Relaxed crystal structures

Ba2Cu3VS6 (C2/c), relaxed in r2SCAN:
{"group": "C2/c", "cell": {"a": 15.147, "b": 8.96, "c": 10.635, "beta": 133.06}, "sites": [["Ba", "8f", 0.1817, 0.0332, 0.0568], ["Cu", "4e", 0, 0.6651, 0.25], ["Cu", "8f", 0.01, 0.3347, 0.5078], ["V", "4e", 0, 0.361, 0.25], ["S", "8f", 0.1139, 0.5004, 0.9812], ["S", "8f", 0.1213, 0.1869, 0.7397], ["S", "8f", 0.121, 0.2268, 0.2557]]}

BaCu2Se2 (Pnma), relaxed in r2SCAN:
{"group": "Pnma", "cell": {"a": 9.577, "b": 4.197, "c": 10.785}, "sites": [["Ba", "4c", 0.2413, 0.25, 0.1772], ["Cu", "4c", 0.0557, 0.25, 0.8884], ["Cu", "4c", 0.0783, 0.25, 0.4571], ["Se", "4c", 0.341, 0.25, 0.4609], ["Se", "4c", 0.4789, 0.25, 0.8309]]}

BaLaCuSe3 (Pnma), relaxed in r2SCAN:
{"group": "Pnma", "cell": {"a": 11.278, "b": 4.295, "c": 13.957}, "sites": [["Ba", "4c", 0.219, 0.25, 0.0042], ["La", "4c", 0.4851, 0.25, 0.7638], ["Cu", "4c", 0.2645, 0.25, 0.2817], ["Se", "4c", 0.099, 0.25, 0.3957], ["Se", "4c", 0.241, 0.25, 0.6811], ["Se", "4c", 0.4471, 0.25, 0.3788]]}

BaCu2SnSe4 (Ama2), relaxed in r2SCAN:
{"group": "Ama2", "cell": {"a": 11.084, "b": 11.359, "c": 6.789}, "sites": [["Ba", "4a", 0, 0, 0], ["Cu", "8c", 0.1297, 0.2204, 0.4077], ["Sn", "4b", 0.25, 0.3525, 0.9056], ["Se", "4b", 0.25, 0.0619, 0.2586], ["Se", "4b", 0.25, 0.3868, 0.2774], ["Se", "8c", 0.0694, 0.2466, 0.7487]]}

BaCu2Te2 (Pnma), relaxed in r2SCAN:
{"group": "Pnma", "cell": {"a": 10.124, "b": 4.446, "c": 11.488}, "sites": [["Ba", "4c", 0.2407, 0.25, 0.1775], ["Cu", "4c", 0.0544, 0.25, 0.8876], ["Cu", "4c", 0.0757, 0.25, 0.4548], ["Te", "4c", 0.3401, 0.25, 0.4611], ["Te", "4c", 0.4788, 0.25, 0.8311]]}
